Relaxed point defects in Zr3Zn2O (P4132)

Each is one defect in a periodic cell, named by the atoms that it adds and removes. Nearby atoms may have rearranged, and its site needn't be the most stable one. Unless it was free, the lattice is the bulk crystal's, which may come from another functional.

One interstitial Be atom (BeO16Zn32Zr48, net moment 9.3 μB), relaxed in r2SCAN with the lattice free:
97
Lattice="7.2999 7.2914 7.2766 -7.2768 7.2913 -7.2998 -7.3411 7.268 7.3411" pbc="T T T"
Zn -7.202 7.709 -6.329
O -4.537 10.021 -4.542
Zr -6.36 8.792 -3.889
Zn -4.154 6.775 -3.105
O -8.216 8.213 -2.673
Zr -5.145 11.251 -2.722
Zn -2.319 12.246 -2.351
Zn -2.325 4.949 -2.336
Zr -7.614 10.027 -1.476
Zn -4.93 8.595 -1.273
Zr -2.11 7.604 -0.906
O -6.389 11.85 -0.901
Zn -3.117 3.123 -0.503
Zn -10.434 10.412 -0.468
Zn -3.112 10.422 -0.525
Zr -4.55 5.779 -0.285
Zr -11.827 13.086 -0.296
Zr -4.571 13.076 -0.296
Zr -0.89 5.152 0.306
Zr -8.21 12.45 0.343
Zr -0.955 12.438 0.331
Zn -6.782 7.816 0.572
Zn -6.761 15.106 0.558
O -2.722 6.376 0.92
Zr -5.784 10.624 0.917
O -2.764 13.679 0.943
O -10.03 13.68 0.951
Zn -8.612 9.638 1.344
Zn -1.266 9.635 1.268
Zn -1.389 2.418 1.375
Zr -3.949 8.202 1.52
Zr -3.968 15.499 1.539
Zr -11.272 15.484 1.557
Zr -3.364 11.85 2.124
Zr -3.343 4.559 2.168
Zr -10.655 11.842 2.177
Zn -6.014 5.995 2.394
Zn 1.321 5.998 2.354
Zn -6.013 13.279 2.376
Zn 1.327 13.259 2.397
Zr -1.488 6.979 2.724
O -4.545 10.022 2.724
O 2.761 10.037 2.737
Zr -8.824 14.263 2.784
O -4.568 17.325 2.766
Zr -1.608 14.214 2.893
Zn -0.495 11.474 3.135
Zn -0.531 4.17 3.162
Zn -7.839 11.455 3.169
Zr 0.926 8.818 3.335
Zr -6.407 8.814 3.353
Zr -6.394 16.096 3.378
Zr -2.595 9.487 3.88
Zr -10.045 16.705 4.005
Zr -2.764 16.722 4
Zn -4.136 6.7 4.122
Zn 3.133 6.771 4.176
Zn -4.22 14.066 4.222
Zr -5.156 11.263 4.534
O -8.242 8.193 4.61
O -0.885 8.197 4.572
Zr 2.158 11.253 4.571
O -8.225 15.484 4.604
Zr -5.182 18.549 4.599
Zn -2.349 4.948 4.98
Zn -2.353 12.227 4.993
Zr 0.313 6.382 5.174
Zr -7.007 13.661 5.212
Zr 0.322 13.678 5.213
Zn -4.54 8.701 5.586
Zr -0.275 10.023 5.81
Zr -7.617 17.307 5.822
Zr -7.578 9.958 5.862
Zn 2.361 8.594 6.006
Zn -4.969 15.884 6.044
Zr -2.1 7.617 6.427
Zr 5.142 7.595 6.38
O -6.382 11.79 6.418
O 0.927 11.85 6.415
Zr -2.153 14.883 6.414
O -6.412 19.179 6.448
Zn -3.091 10.442 6.814
Be -5.829 8.194 7.024
Zr -4.581 13.043 7.023
Zr -0.917 12.448 7.646
Zn -6.785 15.085 7.86
Zr 1.504 10.631 8.238
O -2.751 13.664 8.249
Zr -5.806 17.926 8.248
Zr -5.848 10.592 8.302
Zn -1.316 9.634 8.633
Zr -3.977 15.484 8.852
Zr -3.375 11.836 9.474
Zr -1.532 14.257 10.082
Zn -0.547 11.46 10.463
Zr -2.747 16.712 11.297
Zr 0.31 13.72 12.551
